Relaxed structures: amorphous SiO2/HfO2 with an oxide layer of 50% Ag and 50% Ti

Each slab has the added oxide between SiO2 below and HfO2 above. Learned potentials melted, quenched and relaxed it. DFT then relaxed only its middle, for up to 12 steps.

A slab (Ag4Hf24O106Si24Ti4), relaxed in r2SCAN:
162
Lattice="10.5 0 0 0 10.5 0 0 0 29" pbc="T T F"
O 0.985 2.749 5.361
O 1.237 5.369 5.488
O 4.037 5.784 5.559
O 2.121 0.061 5.735
O 10.129 0.573 5.736
O 2.299 7.861 5.713
O 9.185 4.072 5.944
O 6.572 4.59 6.047
Si 2.515 6.272 6.036
O 8.583 8.67 6.04
Si 1.067 1.28 6.07
O 7.373 2.01 6.123
Si 0.334 4.105 6.058
O 6.233 7.219 6.107
Si 5.492 5.781 6.373
Si 7.741 3.559 6.575
Si 1.964 9.177 6.61
Si 9.562 9.841 6.648
O 6.373 9.893 6.58
Si 7.108 8.425 6.739
Si 7.122 0.737 7.138
O 0.416 9.106 7.16
O 1.441 1.63 7.639
O 8.574 0.166 7.665
O 0.587 4.054 7.659
O 2.531 6.176 7.653
O 5.068 5.57 7.933
O 2.905 9.26 7.936
O 7.752 3.458 8.23
O 3.155 3.699 8.204
O 7.347 8.009 8.299
O 6.284 1.317 8.395
Si 1.657 3.068 8.375
Si 3.575 5.255 8.488
Si 7.039 2.478 9.301
Si 2.189 9.278 9.388
O 0.678 9.696 9.737
Si 6.861 8.456 9.803
O 5.457 9.293 9.772
O 1.485 2.967 10.002
O 3.683 5.7 10.036
O 2.274 7.777 10.001
O 3.083 10.411 10.094
O 8.179 1.727 10.188
O 6.054 3.34 10.268
O 7.981 9.521 10.259
Si 4.537 10.212 10.72
Si 2.56 6.484 10.905
O 6.628 7.256 10.873
O 5.071 1.171 11.012
Si 8.33 0.366 11.051
O 1.593 5.234 11.289
Si 0.2 9.303 11.27
Si 2.028 3.605 11.43
Si 5.134 2.71 11.466
O 3.677 3.392 11.538
O 10.19 7.868 11.501
O 9.81 0.136 11.66
Ag 9.831 5.791 12.104
O 4.244 9.473 12.138
O 7.321 0.488 12.302
O 2.878 7.217 12.34
O 1.533 9.601 12.29
Si 6.624 6.96 12.499
Si 2.881 8.836 12.708
O 1.384 3.146 12.804
O 7.732 5.864 12.818
O 5.959 2.675 12.897
O 5.216 6.454 13.226
O 6.819 8.414 13.214
Ag 0.972 1.138 13.305
Si 7.161 1.673 13.396
O 8.61 2.406 13.556
O 3.083 8.678 14.294
Ti 3.837 6.868 14.358
Ag 7.556 4.818 14.592
O 2.666 5.472 14.62
Ti 7.309 9.406 14.612
O 9.113 9.109 14.716
O 6.964 0.784 14.756
Hf 9.419 2.376 15.364
O 10.48 0.646 15.459
Ti 2.334 4.062 15.635
Ag 2.568 10.366 15.772
O 3.765 3.05 15.907
O 0.574 3.365 15.863
Si 9.955 9.69 15.947
O 7.804 3.296 16.027
O 4.3 7.234 16.014
O 6.878 8.688 16.152
O 0.731 8.799 16.395
O 9.056 9.84 17.332
O 2.253 4.502 17.487
O 9.415 1.917 17.627
O 5.913 1.784 17.809
O 5.833 4.273 17.754
Hf 4.196 8.019 17.833
O 2.278 1.94 17.873
Hf 4.228 2.995 17.901
O 9.389 4.429 17.858
O 6.014 6.931 17.906
O 2.22 7.157 17.909
O 9.448 7.308 17.948
Hf 7.587 3.232 18.012
Hf 0.566 3.222 18.09
Hf 7.505 8.365 18.063
O 3.057 9.714 18.073
Ti 0.647 8.147 18.154
O 5.611 9.37 18.425
Hf 9.373 0.496 19.15
O 0.572 9.761 19.156
Hf 2.28 0.548 19.272
Hf 6.036 0.54 19.346
Hf 5.851 5.596 19.334
Hf 2.363 5.675 19.323
Hf 9.342 5.774 19.348
O 4.005 4.421 19.437
O 7.775 9.823 19.497
O 0.694 4.533 19.604
O 7.603 4.565 19.579
O 4.14 1.53 19.709
O 0.527 1.795 19.733
O 7.711 1.834 19.704
O 4.1 7.025 19.712
O 0.627 7.05 19.825
O 7.652 7.067 19.805
O 2.372 0.623 21.436
O 5.881 0.626 21.433
O 9.382 0.626 21.429
O 2.369 5.875 21.437
O 5.879 5.88 21.433
O 9.376 5.879 21.44
O 2.374 3.147 21.635
O 5.877 3.151 21.626
O 9.375 3.153 21.627
O 2.384 8.4 21.632
O 5.884 8.403 21.624
O 9.387 8.401 21.632
Hf 0.623 2.033 21.919
Hf 4.127 2.035 21.921
Hf 7.628 2.035 21.915
Hf 0.633 7.283 21.926
Hf 4.133 7.286 21.919
Hf 7.633 7.286 21.92
Hf 2.375 4.618 23.021
Hf 5.878 4.62 23.015
Hf 9.376 4.619 23.02
Hf 2.385 9.869 23.021
Hf 5.886 9.868 23.016
Hf 9.386 9.871 23.016
O 0.628 0.657 23.39
O 4.13 0.66 23.389
O 7.637 0.66 23.384
O 0.621 3.466 23.447
O 4.129 3.47 23.446
O 7.625 3.469 23.443
O 0.627 5.908 23.398
O 4.126 5.91 23.387
O 7.624 5.912 23.393
O 4.139 8.718 23.447
O 7.633 8.719 23.445
O 0.638 8.716 23.453

A slab (Ag4Hf24O106Si24Ti4), relaxed in r2SCAN:
162
Lattice="10.5 0 0 0 10.5 0 0 0 29" pbc="T T F"
O 5.09 1.649 5.387
O 2.459 2.173 5.403
O 3.092 10.142 5.37
O 7.808 2.2 5.652
O 2.63 7.328 5.677
Si 3.602 1.123 5.872
O 6.095 4.151 5.914
O 10.441 2.784 5.967
O 9.418 0.23 6.13
Si 6.279 2.517 6.104
O 2.141 4.635 6.06
O 0.182 6.115 6.122
Si 3.26 8.761 6.22
Si 1.507 3.139 6.299
Si 9.194 1.832 6.429
O 4.846 8.746 6.444
Si 1.749 6.162 6.453
O 8.343 5.433 6.559
O 9.32 8.074 6.687
Si 6.777 5.261 6.904
O 6.265 6.781 6.859
O 7.219 9.412 6.982
Si 9.443 6.507 7.059
Si 8.832 9.543 7.083
Si 6.088 8.315 7.35
O 3.617 1.126 7.503
O 6.202 2.205 7.703
O 2.619 8.9 7.698
O 1.699 2.822 7.894
O 8.988 1.961 8.053
O 1.749 6.509 8.06
O 6.53 4.688 8.404
Si 3.077 2.262 8.53
O 4.138 3.494 8.631
O 9.324 9.931 8.582
O 9.465 6.393 8.69
Si 5.746 3.326 8.781
Si 2.61 7.685 8.772
O 5.972 8.357 8.982
O 3.969 6.852 9.086
Si 9.277 0.908 9.254
O 3.083 1.61 10.01
Ag 2.51 4.833 9.964
O 0.156 1.149 10.077
Si 5.153 7.468 10.061
O 1.899 8.264 10.061
Si 9.726 6.039 10.248
O 8.059 1.012 10.293
O 6.089 2.946 10.282
O 0.37 4.927 10.382
O 5.927 6.203 10.63
O 10.012 7.504 10.916
O 8.399 5.462 10.989
O 4.578 8.315 11.29
Si 0.905 8.194 11.352
Si 3.279 1.504 11.64
Si 0.423 0.809 11.659
Si 7.03 5.809 11.752
O 0.685 9.725 11.834
Si 8.051 0.812 11.901
Si 5.929 2.977 11.897
O 3.869 0.095 12.148
O 4.329 2.658 12.133
O 7.826 9.727 12.129
O 1.734 1.644 12.175
O 9.55 1.213 12.447
O 6.44 4.435 12.422
Ag 0.997 4.666 12.388
O 1.58 7.254 12.438
O 6.881 1.786 12.479
O 7.233 7.108 12.71
Si 4.352 9.141 12.687
Si 7.286 8.662 13.237
O 5.764 9.181 13.496
O 3.396 8.487 13.793
O 1.66 5.368 14.236
Ti 1.999 7.297 14.295
O 8.156 8.823 14.563
O 4.516 4.407 14.698
O 0.664 8.29 14.891
Ti 2.951 4.686 15.512
Ag 5.078 7.99 15.745
Ti 9.517 8.312 15.72
Ag 10.379 4.591 15.8
O 2.076 3.196 15.973
O 6.514 6.225 15.971
O 2.787 6.649 15.954
O 7.04 3.325 16.084
Ti 5.791 4.578 16.084
O 9.133 6.699 16.174
O 4.002 4.604 17.262
O 9.313 9.062 17.369
O 8.984 4.667 17.693
O 3.856 8.495 17.737
O 3.714 1.276 17.763
O 8.957 1.359 17.77
Hf 7.69 6.432 17.752
O 1.314 8.417 17.837
O 6.742 8.382 17.843
O 6.454 1.244 17.889
O 1.229 1.255 17.878
O 1.389 4.963 17.887
Hf 2.444 2.938 17.978
O 6.463 4.794 17.997
Hf 2.474 6.759 18.024
Hf 7.736 2.993 18.059
Hf 7.774 10.197 18.227
Hf 2.582 10.121 18.258
O 9.225 6.753 19.129
Hf 5.067 1.358 19.337
Hf 10.318 1.395 19.328
Hf 10.35 4.874 19.267
Hf 5.229 8.326 19.306
Hf 10.377 8.419 19.306
Hf 5.044 4.813 19.396
O 3.95 6.531 19.365
O 3.906 3.14 19.476
O 9.207 3.123 19.59
O 1.206 3.116 19.696
O 6.469 6.607 19.743
O 3.966 10.088 19.688
O 9.168 10.101 19.676
O 6.454 3.047 19.778
O 1.197 6.689 19.769
O 1.235 10.094 19.805
O 6.462 10.062 19.811
O 0.067 1.363 21.435
O 5.317 1.358 21.447
O 0.062 4.858 21.435
O 5.312 4.852 21.449
O 5.314 8.348 21.448
O 0.065 8.36 21.437
O 2.596 1.357 21.631
O 7.845 1.355 21.64
O 2.592 4.862 21.633
O 7.839 4.853 21.648
O 2.594 8.36 21.633
O 7.842 8.355 21.643
Hf 1.479 3.109 21.914
Hf 6.728 3.103 21.935
Hf 1.478 6.61 21.916
Hf 6.728 6.604 21.935
Hf 1.479 10.11 21.917
Hf 6.731 10.105 21.93
Hf 4.062 1.356 23.027
Hf 9.32 1.356 23.026
Hf 4.061 4.857 23.029
Hf 9.32 4.854 23.027
Hf 4.061 8.356 23.029
Hf 9.318 8.356 23.027
O 0.115 3.109 23.392
O 2.916 3.108 23.444
O 5.358 3.103 23.407
O 0.114 6.607 23.393
O 2.916 6.61 23.448
O 5.359 6.601 23.407
O 0.113 10.111 23.392
O 5.357 10.105 23.398
O 8.173 3.103 23.46
O 8.174 6.607 23.457
O 2.915 10.108 23.451
O 8.172 10.107 23.457

A slab (Ag4Hf24O106Si24Ti4), relaxed in r2SCAN:
162
Lattice="10.5 0 0 0 10.5 0 0 0 29" pbc="T T F"
O 4.387 8.602 5.36
O 2.157 7.042 5.5
O 7.006 9.18 5.525
O 1.742 9.541 5.578
O 4.971 0.527 5.77
O 9.665 8.575 5.787
Si 2.89 8.423 5.935
Si 5.517 9.542 6.077
O 5.868 2.868 6.214
O 2.182 4.626 6.239
O 10.315 5.756 6.18
O 10.125 0.453 6.307
O 7.888 6.806 6.284
O 8.047 4.34 6.384
Si 8.16 8.385 6.359
Si 0.329 9.527 6.397
O 3.144 2.26 6.523
Si 1.388 6 6.477
Si 4.702 1.822 6.681
O 0.4 2.81 6.698
Si 8.85 5.644 6.848
Si 1.938 3.24 7.002
Si 7.188 3.207 7.106
Si 9.874 1.693 7.279
O 8.286 2.009 7.262
O 3.113 8.473 7.552
O 5.635 9.435 7.69
O 0.643 9.047 7.935
O 1.496 6.551 8.009
O 8.072 8.752 7.953
O 4.987 1.571 8.274
O 8.966 5.626 8.472
Si 1.843 8.073 8.476
O 1.97 3.516 8.587
O 6.578 3.609 8.576
O 10.328 1.296 8.764
Si 6.776 9.222 8.817
Si 5.563 2.638 9.411
O 6.116 8.005 9.715
O 7.122 10.417 9.793
O 4.236 3.343 10.034
Si 2.63 3.353 10.037
Si 8.9 6.103 10.022
O 10.29 3.555 10.138
O 1.845 8.237 10.061
Si 0.222 2.001 10.161
O 8.534 7.673 10.428
O 1.843 1.979 10.532
O 7.406 5.609 10.585
O 6.344 2.061 10.73
Si 6.989 7.196 10.808
O 2.101 4.591 10.937
O 10.186 5.856 10.975
Si 6.672 0.537 11.213
Si 0.5 4.492 11.302
O 9.872 1.447 11.391
Si 1.496 8.848 11.521
O 0.036 9.574 11.729
O 2.664 9.942 11.786
O 5.3 10.461 11.839
O 7.893 0.2 12.243
O 6.353 7.375 12.249
Si 9.541 0.206 12.361
O 1.507 7.675 12.616
O 0.394 3.796 12.733
Si 3.987 10.043 12.711
Ag 8.825 3.504 13.325
O 4.237 8.561 13.33
Ag 1.774 2.148 13.533
Si 5.627 7.797 13.627
O 9.133 8.463 13.767
O 3.643 0.598 13.882
O 9.919 0.667 13.898
Ti 0.292 7.621 13.988
O 10.297 5.976 14.254
O 6.573 8.92 14.332
O 5.518 6.529 14.584
Ag 4.416 2.328 14.706
Si 8.014 8.52 14.927
O 8.244 4.468 15.201
O 4.704 4.221 15.479
O 1.025 8.316 15.503
Ag 2.309 10.256 15.566
Ti 9.424 0.649 15.725
O 1.452 3.32 15.689
Hf 10.286 4.683 15.781
Hf 6.536 5.255 15.793
O 7.925 7.165 15.812
O 8.445 9.672 16
O 1.575 5.781 16.119
O 8.288 1.901 16.25
Ti 2.975 4.521 16.164
O 0.154 0.67 17.068
O 9.824 6.027 17.298
O 6.753 3.881 17.45
O 3.665 5.958 17.402
Hf 1.257 7.403 17.384
O 2.913 0.877 17.611
O 10.145 3.494 17.625
O 6.371 6.291 17.565
O 2.965 3.577 17.717
O 2.997 8.531 17.686
O 10.079 8.508 17.813
O 6.528 8.753 17.78
Hf 1.39 2.247 17.922
Hf 8.29 7.512 17.872
Ti 7.67 2.321 17.973
Hf 4.803 7.594 18.094
O 6.18 1.346 18.247
O 8.507 0.842 18.953
O 1.324 6.068 18.985
Hf 10.06 4.888 19.101
Hf 2.845 10.097 19.107
Hf 10.119 10.111 19.114
Hf 6.491 4.938 19.197
Hf 3.151 4.968 19.21
Hf 6.706 10.184 19.172
O 8.299 6.115 19.32
O 1.164 0.912 19.446
O 4.758 9.242 19.543
O 1.315 3.602 19.628
O 8.172 3.55 19.566
O 4.789 6.395 19.638
O 1.308 8.868 19.617
O 8.328 8.886 19.617
O 4.827 3.79 19.667
O 3.043 4.827 21.284
O 6.545 4.823 21.283
O 10.042 4.826 21.282
O 3.05 10.072 21.279
O 6.544 10.075 21.281
O 10.051 10.077 21.278
O 3.046 2.298 21.47
O 6.541 2.298 21.474
O 10.043 2.3 21.476
O 3.044 7.547 21.48
O 6.548 7.545 21.471
O 10.04 7.549 21.477
Hf 1.294 3.416 21.762
Hf 4.793 3.417 21.765
Hf 8.292 3.415 21.765
Hf 1.293 8.663 21.762
Hf 4.796 8.663 21.763
Hf 8.293 8.665 21.762
Hf 3.046 0.828 22.861
Hf 6.543 0.83 22.865
Hf 10.045 0.828 22.863
Hf 3.041 6.077 22.869
Hf 6.544 6.079 22.866
Hf 10.039 6.078 22.868
O 1.291 4.782 23.238
O 4.79 4.785 23.239
O 8.291 4.785 23.238
O 1.298 10.032 23.233
O 4.797 10.035 23.236
O 8.297 10.038 23.23
O 1.298 1.974 23.286
O 4.791 1.978 23.292
O 8.291 1.978 23.292
O 1.287 7.224 23.292
O 4.796 7.226 23.29
O 8.29 7.23 23.297

A slab (Ag4Hf24O106Si24Ti4), relaxed in r2SCAN:
162
Lattice="10.5 0 0 0 10.5 0 0 0 28" pbc="T T F"
O 1.002 2.716 5.008
O 2.278 7.878 5.03
O 2.104 0.169 5.071
O 9.487 4.816 5.125
O 1.642 5.239 5.137
O 3.65 2.209 5.273
O 10.461 9.365 5.332
Si 2.14 1.703 5.623
Si 0.465 4.179 5.55
Si 1.547 9.244 5.612
O 4.192 6.049 5.715
Si 2.596 6.413 5.735
O 9.032 7.354 5.716
O 7.857 9.764 5.679
O 6.905 5.936 5.773
O 5.622 3.816 5.872
O 6.033 1.217 6.045
Si 8.516 5.862 5.986
Si 9.152 8.893 6.144
Si 4.952 2.414 6.221
Si 5.515 5.344 6.388
Si 6.982 0.121 6.747
O 0.287 3.91 7.14
O 1.738 9.137 7.215
O 2.01 1.713 7.259
O 2.138 6.531 7.29
O 8.753 5.523 7.55
O 6.092 9.52 7.577
O 8.085 0.843 7.73
O 4.447 2.524 7.771
O 9.304 9.105 7.779
O 5.449 5.414 8.024
O 3.814 0.083 8.139
Si 2.284 7.912 8.112
Si 9.769 4.477 8.241
Si 3.244 1.565 8.301
O 3.886 8.082 8.361
Si 4.805 9.402 8.548
Si 8.939 10.368 8.735
O 8.738 3.376 8.88
Si 6.16 5.647 9.407
O 1.404 7.775 9.43
O 10.259 0.455 9.495
O 0.151 4.935 9.529
O 2.877 2.045 9.768
O 6.455 7.024 9.992
O 7.945 10.028 9.976
O 6.508 4.255 10.054
O 5.177 9.584 10.091
Si 7.938 3.493 10.289
O 7.522 2.051 10.804
Si 1.097 7.739 11.014
Si 0.1 0.209 11.095
Si 10.31 5.042 11.139
Si 7.781 0.524 11.263
O 8.785 4.462 11.271
Si 2.793 1.755 11.361
O 10.49 6.625 11.416
O 0.42 9.158 11.369
O 1.309 1.129 11.564
Si 5.033 10.019 11.637
O 3.939 0.696 11.741
O 2.497 7.47 11.749
Ag 7.326 7.381 11.892
O 9.252 0.541 11.974
O 6.5 0.059 12.102
O 2.934 3.126 12.188
O 0.651 4.2 12.21
O 4.633 8.771 12.558
Si 3.247 8.073 13.084
Si 1.806 3.678 13.263
O 8.132 7.963 13.659
O 2.257 9.18 13.695
Ag 9.921 9.082 13.902
O 1.412 2.412 14.207
O 7.504 3.101 14.239
O 3.555 6.946 14.162
O 2.187 4.811 14.326
Ag 9.614 2.436 14.436
O 4.398 2.069 14.486
Ag 6.92 5.155 14.697
O 6.988 0.065 14.935
Hf 6.296 1.854 15.088
Hf 7.332 8.633 15.331
O 6.103 7.043 15.423
O 1.022 7.347 15.444
O 0.375 10.367 15.386
Ti 2.897 1.865 15.489
Ti 2.518 6.205 15.535
Ti 1.835 9.218 15.52
O 2.972 0.154 15.886
O 3.234 8.067 16.627
O 8.829 8.509 16.688
O 3.781 5.451 16.874
O 9.217 2.11 17.026
O 6.393 2.398 17.019
O 3.783 2.551 16.985
O 1.292 2.102 17.063
O 1.237 5.427 17.09
O 9.201 5.431 17.096
O 6.21 8.909 17.166
Hf 10.494 0.446 17.344
Hf 5.164 7.158 17.273
O 6.236 5.3 17.366
Hf 10.355 7.177 17.396
O 0.98 9.057 17.421
Hf 10.346 3.758 17.584
Ti 5.128 3.797 17.735
O 8.894 0.107 18.497
Hf 7.681 1.893 18.611
Hf 7.607 8.994 18.626
O 3.568 0.139 18.685
Hf 2.654 1.896 18.698
Hf 2.564 5.502 18.699
Hf 7.811 5.508 18.689
Hf 2.641 8.9 18.655
O 3.763 7.193 18.929
O 8.934 7.259 18.882
O 8.897 3.712 18.965
O 3.79 3.83 19.038
O 1.069 0.484 19.099
O 1.176 3.771 19.12
O 1.158 7.128 19.068
O 6.41 7.19 19.061
O 6.529 0.274 19.164
O 6.37 3.613 19.159
O 2.308 1.988 20.78
O 7.555 1.984 20.768
O 2.311 5.485 20.787
O 7.558 5.491 20.771
O 2.308 8.981 20.78
O 7.556 8.982 20.775
O 5.028 1.976 20.968
O 10.283 1.986 20.97
O 5.033 5.479 20.977
O 10.284 5.483 20.974
O 5.031 8.977 20.974
O 10.283 8.984 20.968
Hf 0.899 0.233 21.26
Hf 6.145 0.229 21.257
Hf 0.901 3.734 21.268
Hf 6.144 3.728 21.252
Hf 0.902 7.234 21.265
Hf 6.15 7.229 21.262
Hf 3.564 1.976 22.365
Hf 8.811 1.983 22.354
Hf 3.567 5.476 22.37
Hf 8.811 5.483 22.357
Hf 3.564 8.975 22.365
Hf 8.814 8.983 22.357
O 2.272 0.233 22.731
O 7.52 0.239 22.726
O 2.272 3.728 22.743
O 7.519 3.735 22.719
O 2.272 7.235 22.742
O 7.521 7.234 22.736
O 4.715 0.225 22.79
O 9.961 0.233 22.783
O 4.715 3.723 22.787
O 9.959 3.732 22.789
O 4.715 7.225 22.792
O 9.961 7.235 22.783

A slab (Ag4Hf24O106Si24Ti4), relaxed in r2SCAN:
162
Lattice="10.5 0 0 0 10.5 0 0 0 29" pbc="T T F"
O 3.56 4.599 5.294
O 1.228 3.155 5.497
O 6.222 5.467 5.548
O 5.62 2.829 5.621
O 1.014 5.761 5.647
O 0.452 0.403 5.892
Si 5.069 4.354 5.941
Si 2.032 4.522 5.946
O 6.392 0.08 6.005
O 8.871 6.285 5.962
O 6.923 8.059 6.07
O 0.21 8.219 6.152
Si 7.275 6.494 6.303
Si 10.4 6.647 6.449
Si 0.953 1.858 6.458
Si 6.131 1.59 6.573
Si 10.399 9.663 6.825
Si 7.186 9.444 6.884
O 8.786 9.761 6.995
O 2.431 1.623 7.068
O 7.603 1.926 7.132
O 10.278 2.245 7.512
O 4.848 4.446 7.548
O 2.263 4.556 7.558
O 5.017 1.381 7.726
O 8.531 4.134 7.888
O 7.056 6.276 7.895
Si 8.781 2.547 8.02
O 0.083 6.417 8.059
Si 3.51 1.493 8.26
O 0.661 9.747 8.27
O 6.623 9.384 8.419
Si 3.548 4.322 8.517
Si 7.683 5.137 8.826
O 3.064 0.186 9.069
O 3.448 2.837 9.164
O 8.675 2.224 9.589
Si 10.315 6.05 9.584
Si 1.632 10.085 9.568
O 6.536 4.488 9.744
O 3.63 5.372 9.713
O 8.756 5.754 9.837
Si 6.602 9.456 10.034
O 0.672 4.755 10.056
O 7.018 0.469 10.445
O 0.803 0.684 10.427
O 0.093 7.249 10.627
O 7.521 8.236 10.638
O 2.118 8.891 10.554
O 5.18 9.274 10.802
Si 7.917 1.706 10.922
Si 3.619 5.275 11.331
Si 6.514 4.443 11.37
Si 0.879 4.342 11.622
O 7.159 2.96 11.683
Si 0.175 1.274 11.793
O 3.311 6.787 11.768
O 9.053 1.067 11.886
O 0.342 2.874 11.877
O 2.463 4.325 11.93
O 4.976 4.566 11.857
O 7.213 5.778 11.971
Si 2.531 8.198 11.963
Si 7.463 7.391 12.057
Si 10.422 7.063 12.246
O 0.133 5.466 12.539
Si 5.174 9.281 12.453
O 8.953 7.545 12.723
O 1.166 7.933 12.839
O 3.601 9.04 12.849
O 6.225 8.069 12.88
O 5.683 0.133 13.116
O 0.814 0.557 13.085
Ag 4.97 1.834 14.042
Ag 7.333 0.368 14.618
Ti 10.37 0.614 14.683
O 9.527 2.195 14.762
O 9.248 9.677 14.948
O 4.704 3.467 15.272
O 7.663 4.299 15.536
Ag 2.493 3.597 15.589
O 0.273 7.26 15.925
Ag 1.847 8.921 15.974
O 0.961 0.664 16.081
Ti 9.144 3.414 16.11
O 0.383 4.268 16.078
Ti 6.147 3.497 16.316
O 7.84 7.364 16.285
Ti 9.302 8.313 16.297
O 7.433 2.011 16.456
Hf 0.59 5.798 17.401
O 5.902 4.981 17.639
O 9.091 4.837 17.671
O 2.534 4.97 17.723
O 9.231 9.945 17.659
O 9.571 2.244 17.843
O 5.461 2.519 17.891
O 2.459 7.471 17.882
O 2.564 10.232 17.922
O 2.448 2.253 18.013
O 5.92 10.433 17.96
Hf 0.821 1.004 18.125
Hf 7.585 6.337 18.108
O 9.545 7.316 18.107
O 5.774 7.492 18.057
Hf 7.75 0.871 18.169
Hf 4.087 6.289 18.305
Hf 4.144 0.947 18.442
O 0.571 4.797 19.313
Hf 2.337 3.7 19.429
Hf 9.363 3.661 19.43
Hf 5.861 3.695 19.497
Hf 2.349 8.791 19.467
Hf 9.482 8.785 19.514
Hf 5.945 8.941 19.487
O 0.611 10.078 19.516
O 7.584 4.797 19.645
O 7.625 2.234 19.744
O 4.15 4.812 19.692
O 7.717 9.999 19.725
O 4.184 9.997 19.824
O 0.64 2.307 19.895
O 4.056 7.475 19.945
O 7.64 7.492 19.855
O 4.139 2.26 19.993
O 0.696 7.627 20.025
O 2.384 3.421 21.595
O 5.886 3.424 21.592
O 9.378 3.427 21.596
O 2.4 8.67 21.588
O 5.893 8.674 21.588
O 9.386 8.675 21.594
O 2.389 0.895 21.784
O 5.893 0.898 21.783
O 9.391 0.897 21.786
O 2.392 6.143 21.787
O 5.892 6.145 21.79
O 9.392 6.149 21.798
Hf 0.64 2.011 22.077
Hf 4.14 2.012 22.072
Hf 7.64 2.016 22.075
Hf 0.644 7.258 22.077
Hf 4.144 7.261 22.074
Hf 7.641 7.264 22.08
Hf 2.39 4.675 23.18
Hf 5.889 4.675 23.18
Hf 9.388 4.676 23.184
Hf 2.394 9.923 23.173
Hf 5.893 9.926 23.172
Hf 9.392 9.928 23.178
O 4.139 3.381 23.547
O 0.649 8.629 23.544
O 4.148 8.632 23.546
O 0.642 0.57 23.603
O 4.141 0.574 23.598
O 7.643 0.576 23.6
O 0.634 3.379 23.55
O 7.633 3.383 23.553
O 0.644 5.821 23.61
O 4.138 5.824 23.605
O 7.639 5.826 23.609
O 7.638 8.634 23.552

A slab (Ag4Hf24O106Si24Ti4), relaxed in r2SCAN:
162
Lattice="10.5 0 0 0 10.5 0 0 0 29" pbc="T T F"
O 8.038 7.598 5.347
O 1.297 8.131 5.432
O 9.515 9.741 5.369
O 1.614 5.299 5.55
O 1.598 0.231 5.597
O 8.597 4.931 5.732
O 2.584 2.646 5.846
O 6.602 9.758 5.826
Si 0.568 9.525 5.93
Si 8.099 9.102 5.976
O 4.185 0.449 6.307
O 0.085 3.268 6.344
Si 8.619 6.443 6.311
Si 1.216 6.733 6.273
Si 2.69 1.112 6.429
Si 1.607 3.85 6.354
O 10.165 6.702 6.712
Si 9.147 3.828 6.808
O 7.977 2.748 6.974
Si 5.559 10.349 6.965
O 2.138 6.81 7.608
O 8.351 9.051 7.588
O 0.426 9.484 7.556
O 6.371 1.012 7.713
O 7.773 6.522 7.683
O 2.039 4.202 7.873
O 2.243 1.185 7.999
O 9.152 0.88 8.174
Si 7.746 1.691 8.169
O 5.19 9.317 8.197
O 9.245 4.48 8.316
Si 9.56 9.828 8.344
Si 2.451 5.575 8.621
O 6.657 4.666 8.943
Si 8.066 5.465 8.864
O 4.051 5.562 8.866
Si 2.283 1.093 9.605
O 7.5 2.103 9.705
Si 4.876 9.727 9.749
Si 5.294 5.024 9.792
O 3.658 0.286 9.933
O 9.65 9.275 9.858
O 1.583 5.625 9.954
O 0.863 0.535 10.184
O 8.569 6.074 10.26
O 2.42 2.495 10.412
O 4.295 8.402 10.441
O 6.258 10.311 10.442
O 5.017 3.641 10.588
Si 7.237 1.046 10.908
O 5.431 6.164 10.966
Si 10.141 10.303 11.017
O 8.731 0.58 11.424
Si 1.612 5.685 11.559
Si 4.372 7.25 11.556
Si 9.033 6.496 11.766
O 2.912 6.613 11.918
Si 2.441 2.731 12.016
O 0.173 6.266 11.995
O 6.447 1.864 12.054
Si 5.366 3.087 12.077
O 8.679 8.014 12.117
O 1.846 4.223 12.254
O 0.368 9.84 12.4
O 3.934 2.566 12.634
O 1.627 1.578 12.815
O 8.315 5.485 12.837
O 4.903 7.963 12.917
O 5.887 4.214 13.071
O 2.856 9.626 13.276
Si 1.513 0.046 13.355
Ag 7.388 9.716 13.483
Ag 9.538 8.092 14.047
Si 4.211 9.017 13.957
Ti 7.094 5.119 14.123
O 5.209 10.241 14.342
O 1.038 0.076 14.889
O 8.611 0.675 15.03
O 7.249 6.768 15.048
O 7.909 3.875 15.11
O 4.989 5.324 15.293
Ag 4.218 3.364 15.374
O 4.031 8.249 15.391
O 3.422 1.434 15.885
Hf 8.415 2.312 16.167
O 10.479 2.26 16.23
O 9.466 8.366 16.157
Hf 9.973 10.276 16.153
Ti 4.644 6.691 16.31
Hf 5.177 0.08 16.369
O 6.685 9.191 16.43
Ti 7.672 7.725 16.503
Ti 1.773 1.744 16.627
O 6.296 1.747 16.668
O 6.123 6.802 17.469
O 1.135 0.234 17.562
O 3.396 6.436 17.6
O 8.803 0.468 17.659
Ag 1.159 5.023 17.728
O 2.207 2.999 17.882
O 3.913 10.166 17.884
O 8.1 3.238 18.044
O 8.423 7.178 18.299
Hf 6.226 2.373 18.62
O 4.977 3.901 18.583
O 6.342 0.126 18.829
O 1.035 7.169 18.8
Hf 6.615 6.986 19.404
Hf 2.943 7.08 19.417
Hf 8.34 0.012 19.526
Hf 1.038 0.103 19.547
Hf 3.371 3.312 19.569
O 4.84 8.04 19.621
Hf 9.175 3.353 19.734
O 10.122 5.062 19.675
Hf 9.817 7.098 19.695
O 10.032 9.242 19.696
Hf 4.554 10.16 19.697
O 10.049 1.524 19.758
O 4.704 1.737 19.847
O 2.635 5.2 20.129
O 2.404 9.054 20.105
O 2.204 1.631 20.192
O 7.558 1.914 20.181
O 7.361 5.312 20.175
O 7.5 8.661 20.191
O 3.585 0.002 21.779
O 8.836 0.001 21.783
O 3.583 3.502 21.781
O 8.835 3.501 21.785
O 3.586 7.001 21.778
O 8.837 7 21.784
O 1.057 0.001 21.972
O 6.307 0.002 21.976
O 1.055 3.502 21.976
O 6.305 3.499 21.975
O 1.056 7.002 21.975
O 6.309 7 21.974
Hf 2.171 1.753 22.262
Hf 7.423 1.752 22.268
Hf 7.422 5.249 22.266
Hf 2.171 5.253 22.262
Hf 2.172 8.752 22.26
Hf 7.423 8.751 22.265
Hf 4.835 0 23.365
Hf 10.088 0 23.366
Hf 4.834 3.499 23.366
Hf 10.085 3.501 23.369
Hf 4.836 7 23.362
Hf 10.086 7.001 23.368
O 3.54 1.753 23.737
O 8.792 1.753 23.743
O 3.539 5.256 23.736
O 8.79 5.253 23.741
O 3.541 8.754 23.735
O 8.791 8.754 23.741
O 0.733 1.749 23.789
O 5.982 1.75 23.792
O 5.98 5.249 23.788
O 0.733 5.252 23.79
O 5.982 8.749 23.788
O 0.734 8.751 23.788
